Relaxed structures from a DFT study of interstitial O near the interface of amorphous Al2O3 on amorphous InGa3Zn2O8

They can include metastable forms and reference structures, such as a clean host or a free molecule. Learned potentials proposed many of the starting structures, and made any amorphous part.

A periodic cell (Al104Ga60In20O317Zn40, charge +2), relaxed in HSE06:
541
Lattice="11 11 0 -11 11 0 0 0 25.3497" pbc="T T T"
O 7.827 9.333 0.206
O -3.122 9.36 0.23
Ga -2.599 14.924 0.248
Ga -2.638 3.916 0.261
O 0.283 9.882 0.277
O 0.302 20.923 0.259
In 2.507 3.839 0.412
Zn 7.183 11.238 0.393
In 2.551 14.88 0.402
Zn 3.677 11.629 0.578
O 5.568 7.04 0.669
O -5.389 7.186 0.69
Zn -3.446 11.307 0.722
Zn -7.368 11.669 0.693
Ga -1.405 20.12 0.94
Ga -1.418 9.078 0.956
Ga -5.507 16.12 1.004
Ga 5.559 16.271 0.975
Ga 3.452 18.329 0.993
O -2.092 5.504 1.115
Ga 3.337 7.237 1.059
O 3.7 16.451 1.101
O 3.633 5.39 1.198
O 1.477 7.727 1.223
O -5.246 14.143 1.216
O 5.813 14.208 1.225
O -2.029 16.486 1.158
In 0.004 17.183 1.24
O 1.525 18.716 1.186
In -0.051 6.173 1.265
O -1.991 2.873 1.635
O 3.048 13.258 1.607
O -2 13.846 1.621
Zn -0.06 2.879 1.726
O 3.332 10.078 1.664
O 0.363 11.967 1.749
O -8.015 13.274 1.7
Zn -0.057 13.859 1.668
O 0.36 1 1.759
O -7.703 10.107 1.752
Zn -9.55 9.696 1.893
Zn 1.46 9.768 1.891
O 9.012 10.498 2.149
O 6.251 11.344 2.098
O -2.012 10.539 2.154
O -4.723 11.336 2.198
O -1.135 7.782 2.342
O 0.801 15.456 2.301
O -1.118 18.793 2.325
O 0.728 4.497 2.373
Ga -4.97 13.073 2.646
Ga 6.068 13.072 2.612
O -5.001 5.532 2.802
Zn -2.718 6.394 2.781
O -7.061 7.798 2.761
O 3.932 7.785 2.758
O -5.031 16.469 2.813
Zn -2.665 17.421 2.784
O 7.202 8 2.908
O -3.754 8.003 3.094
Ga 10.291 11.362 3.143
Ga -0.708 11.38 3.161
Zn -2.307 3.64 3.33
Ga 5.619 7.251 3.321
Zn -2.323 14.667 3.297
Ga -5.385 7.305 3.369
Ga 3.884 9.853 3.398
In 7.31 10.006 3.376
Ga 2.859 13.003 3.401
Ga -7.152 9.869 3.47
In -3.714 10.004 3.487
Ga -8.174 13.007 3.481
O 0.386 9.839 3.596
O 0.397 20.827 3.593
O 4.675 13.522 3.846
O 0.954 6.74 3.92
O -3.713 13.431 3.94
O 7.292 13.39 3.938
O -6.349 13.526 3.889
Zn 4.796 15.562 3.914
O 0.95 17.704 3.86
Ga -0.286 8.088 3.97
O 2.869 11.323 4.039
Zn -6.24 15.558 3.956
Ga -0.272 19.072 3.953
Ga 1.267 4.833 4.106
Ga 1.29 15.793 4.051
O -8.129 11.345 4.157
O -0.986 1.812 4.298
O -2.315 5.23 4.313
Zn 2.798 7.149 4.344
O 5.459 9.758 4.328
O -0.993 12.836 4.298
O -2.326 16.244 4.311
Zn 2.796 18.124 4.295
O -5.582 9.725 4.397
O 1.8 13.941 4.527
O 1.77 2.971 4.585
O 3.106 5.233 4.71
O 3.118 16.205 4.655
O 8.608 10.642 4.926
O -8.047 8.899 5.021
O 3.015 8.929 5.002
O -2.372 10.668 4.956
O 5.218 7.226 5.15
Zn -9.399 10.326 5.132
Zn 1.646 10.333 5.11
O -5.854 7.207 5.179
Ga -2.702 12.508 5.222
Ga 8.312 12.48 5.228
O -0.969 8.029 5.644
Ga -5.538 13.44 5.599
Ga 5.486 13.43 5.563
O 5.914 15.237 5.62
O -0.966 19.003 5.62
O -5.107 15.242 5.651
O 0.521 4.697 5.841
O 0.533 15.68 5.786
Zn -0.295 2.903 5.878
Ga 4.684 8.87 5.937
Zn -0.329 13.92 5.889
Ga -6.402 8.832 5.986
O -4.368 12.138 6.119
O 6.658 12.155 6.147
In -3.194 4.974 6.22
In -3.211 15.979 6.217
Zn 4.8 5.888 6.425
Zn 4.803 16.833 6.424
O -2.242 2.847 6.495
In 2.434 3.867 6.548
O -2.265 13.851 6.504
In 2.441 14.85 6.496
Zn -0.251 6.343 6.601
Zn -0.246 17.317 6.572
In 9.098 9.546 6.681
In -1.898 9.565 6.716
O 0.633 10.299 6.697
O 4.041 13.429 6.725
O 0.576 21.296 6.708
O -6.973 13.433 6.764
O -6.475 10.427 6.998
O 4.568 10.448 6.967
O -3.912 9.168 7.248
O 7.079 9.151 7.209
Ga -4.708 10.806 7.391
Ga 6.335 10.812 7.42
O 0.951 13.489 7.449
O 0.959 2.47 7.459
O -1.817 5.73 7.474
O 1.328 7.074 7.489
O -1.802 16.7 7.461
O 1.31 18.065 7.483
O 3.633 5.095 7.746
O -4.694 5.996 7.663
O 4.242 8.043 7.746
O 3.605 16.079 7.727
O -4.684 17.002 7.657
O -6.786 8.037 7.793
Ga 0.871 8.769 7.795
Zn -9.501 11.599 7.778
Zn 1.502 11.628 7.759
Ga 0.845 19.756 7.793
O 8.81 11.239 8.078
O -2.133 11.261 8.086
Ga 4.436 12.922 8.44
O -0.874 8.876 8.489
Ga -6.566 12.912 8.471
In -2.968 13.209 8.488
In 8.034 13.22 8.473
O -0.905 19.858 8.469
Ga 3.872 9.778 8.624
Zn 2.888 6.719 8.695
Ga -7.148 9.773 8.68
O -4.882 12.158 8.706
O 6.117 12.18 8.713
Zn 2.868 17.693 8.683
In -4.828 7.814 8.788
In 6.178 7.817 8.772
O -8.971 9.515 8.929
O 2.07 9.487 8.943
O -7.857 11.726 8.907
O 3.146 11.728 8.87
Ga -5.556 15.828 8.944
Ga 5.463 15.827 8.962
O -3.867 3.989 9.09
O -3.881 14.984 9.08
Ga 0.366 2.743 9.227
Zn -2.212 5.133 9.245
Ga 0.369 13.747 9.226
Zn -2.219 16.12 9.232
O -1.358 3.212 9.523
O -1.357 14.209 9.534
O -5.528 9.692 9.639
O 5.489 9.711 9.598
O 4.486 14.301 9.643
O 0.243 0.872 9.698
O 0.268 11.878 9.702
O -6.512 14.297 9.664
O 1.608 3.962 9.837
Ga -1.394 10.94 9.787
Ga 9.582 10.934 9.772
O 1.608 14.967 9.841
Ga -1.497 7.922 9.928
Ga -1.509 18.907 9.912
O -6.13 6.291 9.97
O 4.859 6.303 9.955
O -3.212 7.314 9.975
O -3.224 18.305 9.973
O -0.919 6.25 10.361
Zn 1.937 11.043 10.358
Zn -9.092 11.051 10.377
O -0.931 17.237 10.354
Zn -4.711 11.234 10.575
Zn 6.284 11.252 10.568
O -2.783 12 10.569
O 8.215 12.004 10.566
O 2.129 17.924 10.64
O 2.144 6.924 10.658
Ga 3.077 3.356 10.829
Ga 3.087 14.368 10.823
O -1.2 9.484 11.002
O -1.214 20.474 10.979
In 0.754 5.428 11.171
In 0.745 16.424 11.163
O -8.029 9.82 11.362
O 2.977 9.823 11.379
O -8.564 12.773 11.542
O 2.447 12.784 11.529
In -1.873 2.595 11.654
Ga 4.412 6.377 11.748
In -1.872 13.589 11.665
Zn -3.177 17.31 11.741
Zn -3.164 6.323 11.751
Ga 4.435 17.377 11.765
Ga 2.199 8.301 11.921
Ga 2.203 19.291 11.908
O -0.032 3.555 11.98
O 3.545 4.676 12.043
O -0.016 14.528 11.995
O 3.562 15.676 12.047
O -5.675 12.033 12.075
O 5.325 12.038 12.073
O -2.788 4.46 12.159
O -2.766 15.465 12.169
O -4.925 6.926 12.415
O 6.059 6.91 12.408
Zn -7.323 11.174 12.542
Zn 3.669 11.198 12.535
O -0.702 1.122 12.837
Ga 1.081 1.57 12.831
O -0.702 12.117 12.849
Ga 1.074 12.608 12.809
Ga -1.152 20.093 12.824
Ga -1.143 9.11 12.856
O 3.491 7.467 12.992
O -2.499 7.855 12.972
O 0.634 8.332 13.018
O 3.494 18.471 12.991
O -2.511 18.844 12.962
O 0.629 19.327 12.996
O 0.617 5.649 13.296
O 0.619 16.646 13.278
Ga -4.804 12.873 13.417
Ga 6.188 12.875 13.418
Ga 6.73 8.247 13.523
Ga -4.257 8.259 13.542
O -9.03 11.095 13.537
O 1.963 11.13 13.522
O -2.962 13.129 13.634
O 8.029 13.11 13.629
Al 0.043 4.058 13.691
O -4.991 14.684 13.683
O 6 14.68 13.699
Al 0.056 15.061 13.704
Al -3.175 4.098 13.842
Zn 4.141 4.152 13.763
O 6.572 10.039 13.785
O -4.419 10.053 13.791
Al -3.165 15.093 13.848
Zn 4.125 15.158 13.781
O 1.274 2.868 14.089
O 1.296 13.879 14.097
Al 0.702 7.058 14.291
Al 0.719 18.054 14.269
O -1.269 10.04 14.441
O 9.705 10.038 14.4
O -1.457 4.022 14.61
Ga -1.541 11.958 14.593
Ga 9.443 11.962 14.574
O -1.441 15.048 14.631
O -3.484 5.619 14.799
Al -7.248 7.509 14.829
Al 3.742 7.497 14.815
O -3.482 16.61 14.818
O 4.222 5.715 15.024
O 4.227 16.718 15.036
O -5.217 7.632 15.093
O 5.787 7.627 15.092
O -7.636 9.306 15.104
O 3.365 9.314 15.068
Al 2.012 10.503 15.127
O -5.468 12.378 15.124
O 5.538 12.372 15.132
Al -8.986 10.489 15.162
O 2.098 6.782 15.283
Al -4.503 10.864 15.323
Al 6.499 10.855 15.31
O 2.104 17.787 15.268
O -0.656 18.291 15.313
O -0.658 7.298 15.351
O 3.321 3.429 15.485
O 3.328 14.436 15.519
Al -5.099 5.812 15.628
Al -5.107 16.802 15.626
Al -2.205 17.502 15.747
Al -2.228 6.523 15.753
O -0.458 1.901 15.907
Al 1.45 2.506 15.853
Al 2.575 5.104 15.859
Al -1.026 9.016 15.946
O -2.911 11.401 15.917
O 8.085 11.371 15.935
O -0.431 12.915 15.918
Al 1.493 13.524 15.862
Al 2.59 16.139 15.9
Al -1.03 20.01 15.874
O 0.713 9.68 16.04
O 0.876 4.273 16.133
O -2.712 8.251 16.091
O -8.685 11.971 16.055
O 2.339 11.959 16.064
O -2.692 19.231 16.112
O 0.671 20.685 16.055
Al -6.179 13.71 16.169
Al 4.84 13.72 16.178
O 0.901 15.29 16.156
Al -1.136 3.572 16.397
Al -1.12 14.579 16.416
O -5.247 9.833 16.513
O 5.767 9.827 16.516
O -5.146 15.142 16.486
O 5.865 15.151 16.492
Al -4.392 8.246 16.729
Al 6.618 8.23 16.718
Al -6.911 9.386 16.736
Al 4.095 9.389 16.68
O -1.956 5.19 16.932
O -2.85 2.878 16.984
O -6.881 7.675 17.016
O 4.09 7.682 16.992
O -2.836 13.9 16.996
O -1.96 16.201 16.965
O -4.24 6.404 17.166
O -4.281 17.404 17.184
Al -3.617 4.439 17.37
Al -3.636 15.441 17.374
Al -2.94 12.23 17.485
Al 8.06 12.216 17.491
O 2.705 5.293 17.6
O 2.728 16.329 17.64
O -8.066 10.225 17.651
O 2.999 10.203 17.685
O -6.606 12.972 17.674
O 4.435 12.964 17.684
O 1.613 2.526 17.814
Al 1.212 9.653 17.761
O 1.651 13.531 17.821
Al 1.187 20.64 17.79
Al 2.806 12.041 17.918
Al -8.223 12.051 17.926
Al 2.887 6.976 18.05
O -0.723 9.142 18.095
O -0.612 3.484 18.222
Al 1.217 4.351 18.183
O 1.483 7.995 18.234
O -0.591 14.484 18.228
Al 1.258 15.367 18.215
Al 2.965 18.003 18.158
O 1.503 18.976 18.224
O -0.695 20.133 18.184
O -4.372 11.64 18.328
O 6.641 11.613 18.406
O 0.209 5.784 18.513
O -4.084 8.577 18.453
O 6.875 8.554 18.456
O -1.537 11.825 18.49
O 9.425 11.834 18.547
Al 0.029 12.816 18.546
Al 0.008 1.825 18.578
O -10.065 11.204 18.639
O 1.005 11.205 18.619
O 0.217 16.773 18.571
Al -1.436 5.116 18.916
Al -3.659 6.884 18.912
Al -0.165 7.468 18.936
Al -1.426 16.11 18.929
Al -3.659 17.864 18.933
Al -0.145 18.471 18.949
O -3.386 4.839 19.082
O -1.914 6.92 19.057
O -3.48 15.88 19.093
O -1.917 17.903 19.071
Al -5.761 12.584 19.222
Al 5.262 12.585 19.246
Al -1.466 10.251 19.337
Al -4.538 10.101 19.383
Al 6.521 10.073 19.381
Al 9.605 10.263 19.382
O 3.519 6.775 19.686
O -6.185 9.389 19.669
O 3.579 11.92 19.67
O -7.503 11.953 19.676
O 3.557 17.832 19.793
O 4.938 9.374 19.897
O 1.895 4.264 20.01
O 1.937 15.268 20.029
O -4.946 6.487 20.073
O -4.909 13.947 20.122
O 6.143 13.962 20.071
O 8.079 9.939 20.232
O -2.954 10.073 20.223
O 0.543 1.912 20.289
O 6.122 6.601 20.251
O 0.547 12.882 20.269
Al -4.745 4.763 20.492
Al 4.781 7.727 20.509
Al 1.025 11.135 20.488
Al -9.934 11.177 20.509
Al -4.738 15.738 20.541
O -1.094 4.813 20.64
Al -6.009 7.861 20.645
O 2.186 9.714 20.611
O -8.833 9.759 20.594
O -5.159 11.508 20.627
O -1.14 15.755 20.648
Al 2.988 5.444 20.719
O 0.284 7.491 20.67
Al -7.155 10.485 20.682
Al 3.796 10.481 20.694
O 0.274 18.553 20.673
O -0.488 10.279 20.777
O 5.943 11.543 20.776
Al 3.015 16.492 20.775
O -0.528 21.425 20.892
Al 1.395 3.063 21.231
Al 1.336 14.088 21.205
O 4.449 4.612 21.282
O 4.463 15.581 21.331
Al 6.924 12.97 21.369
Al 0.16 5.835 21.517
Al 1.776 8.144 21.547
Al -4.318 12.866 21.475
Al 0.114 16.887 21.493
Al 1.825 19.168 21.536
O -4.673 8.589 21.636
O -2.494 2.59 21.887
O 1.933 6.254 21.892
O 3.724 8.123 21.906
O -7.329 8.236 21.89
Al -3.308 9.566 21.886
O 1.876 17.241 21.894
O -3.734 4.93 22.027
Al 8.035 9.908 21.976
O -2.626 13.332 21.993
O -3.674 15.852 22.025
Al -1.994 4.373 22.114
Al -1.967 15.188 22.142
O 6.535 8.892 22.166
O -8.207 13.527 22.249
O -9.823 11.443 22.289
O 1.058 11.37 22.274
O 2.703 13.515 22.253
O 0.504 4.025 22.389
O 3.922 11.071 22.405
O 0.379 14.952 22.373
O -6.973 10.967 22.472
Al -0.31 10.15 22.607
Al 4.208 14.386 22.601
O -1.821 9.028 22.714
O 7.513 11.463 22.709
O 5.706 13.357 22.709
Al -6.753 14.472 22.657
O -1.105 17.094 22.749
Al -0.17 21.262 22.701
O -1.132 6.007 22.789
O -5.267 13.521 22.835
O -3.794 11.082 22.859
O -1.695 20.147 22.874
Al 5.552 11.511 22.982
Al 2.488 11.886 23.032
O 0.901 8.798 23.052
Al -8.365 11.9 23.059
O 0.962 19.855 23.059
O 5.973 9.609 23.243
O 5.089 6.137 23.349
Al -4.383 5.794 23.438
O -5.959 6.386 23.391
Al 4.144 7.532 23.482
Al -6.709 7.926 23.482
Al -5.522 10.801 23.511
Al -2.482 12.318 23.468
Al 8.762 12.747 23.495
Al -4.285 16.655 23.475
Al -1.692 7.463 23.566
Al -1.637 18.491 23.58
O -0.976 11.444 23.882
O 10.136 11.641 23.906
O -1.64 3.671 23.953
O -3.36 7.11 24.038
O -1.675 14.83 23.967
Al 0.124 4.004 24.077
Al 0.091 14.963 24.075
O -3.307 18.03 24.061
O 5.409 8.769 24.184
O -5.538 9.15 24.151
O 4.16 14.437 24.364
O -6.886 14.497 24.424
O 2.897 7.818 24.642
O -8.021 8.025 24.651
O -8.805 11.612 24.705
O 2.161 11.563 24.687
O -4.326 4.58 24.805
Al 1.091 8.347 24.809
O 5.316 11.855 24.758
O 7.595 13.04 24.84
Al -5.213 13.593 24.761
Al 5.815 13.695 24.811
Al 1.157 19.401 24.797
O -5.818 11.872 24.876
O -3.397 12.888 24.875
O -4.287 15.513 24.868
O 0.97 5.204 25.018
O -0.674 7.692 24.996
O 1.005 16.136 24.995
O -0.639 18.717 25.02
O 0.639 2.661 25.114
Al -4.343 8.209 25.069
O 0.553 13.575 25.063
Al 6.758 7.996 25.212
Al 0.442 11.737 25.229
Al 0.496 0.801 25.259
